Relaxed structures: Tl on In2AsP(001)

The contact is strained to fit the semiconductor's face, in one or more orientations, and the learned potential PET-MAD chose the terminations. DFT then relaxed each cell, with the semiconductor's middle held.

A periodic cell with two interfaces (As15In29P12Tl31), relaxed in r2SCAN:
87
Lattice="4.2473 4.2479 0 -8.4947 4.2479 0 2.3564 1.8202 45.4837" pbc="T T T"
As -6.371 4.248 0
As -2.124 4.248 0
As 2.124 4.248 0
In -2.124 2.124 1.548
In 2.124 2.124 1.548
In -2.124 6.372 1.548
P 0 2.124 3.001
P -4.247 6.372 3.001
P 0 6.372 3.001
In -4.247 4.248 4.454
In 0 4.248 4.454
In 4.247 4.248 4.454
As -6.371 4.248 6.001
As -2.124 4.248 6.001
As 2.124 4.248 6.001
In -2.144 2.126 7.558
In 2.114 2.124 7.551
In -2.112 6.373 7.559
P -0.014 2.092 8.996
P -4.25 6.42 8.988
P -0.004 6.378 9.038
In 0.043 4.2 10.448
In -4.302 4.317 10.439
In 4.236 4.252 10.53
As -2.131 4.264 11.976
As 2.103 4.068 12.096
As -6.373 4.44 12.069
In -1.553 6.464 13.323
In 1.661 6.317 13.375
Tl 2.13 2.103 14.265
Tl -0.239 4.518 15.637
Tl -3.971 3.678 15.677
Tl -3.367 6.952 15.72
Tl 3.38 5.517 15.86
Tl -6.051 4.558 18.036
Tl 3.253 3.435 18.335
Tl -2.525 5.262 18.407
Tl 0.845 6.124 18.385
Tl -0.078 2.819 18.585
Tl -2.923 7.341 20.909
Tl -3.779 3.888 21.045
Tl 2.114 2.064 21.1
Tl 2.958 5.509 21.079
Tl -0.339 4.774 21.191
Tl 3.34 3.55 23.655
Tl -0.122 2.747 23.816
Tl -2.538 5.398 23.759
Tl -1.802 8.623 23.788
Tl 0.861 6.319 23.873
Tl 1.405 4.317 26.445
Tl 4.725 5.093 26.428
Tl -4.605 5.953 26.387
Tl -1.961 3.601 26.645
Tl -1.074 6.924 26.668
Tl 2.05 2.233 28.993
Tl 2.874 5.794 29.065
Tl -3.079 7.352 29.181
Tl -0.422 4.904 29.325
Tl -3.892 4.08 29.486
In -1.958 9.295 31.803
Tl 2.322 3.976 31.884
In -1.937 6.096 31.913
In 2.371 7.154 31.891
As -4.147 6.006 33.424
As 0.288 6.092 33.424
As 4.474 6.053 33.365
In 0.274 3.931 35.013
In -4.076 8.176 35.005
In 0.218 8.176 35.062
P -1.873 3.941 36.466
P 2.348 3.94 36.514
P -1.934 8.178 36.467
In -6.143 6.045 37.938
In -1.892 6.062 37.931
In 2.358 6.08 37.94
As -4.015 6.068 39.483
As 0.233 6.068 39.483
As 4.48 6.068 39.483
In 0.233 3.944 41.031
In -4.015 8.192 41.031
In 0.233 8.192 41.031
P -1.891 3.944 42.483
P 2.356 3.944 42.483
P -1.891 8.192 42.483
In -6.138 6.068 43.937
In -1.891 6.068 43.937
In 2.356 6.068 43.937
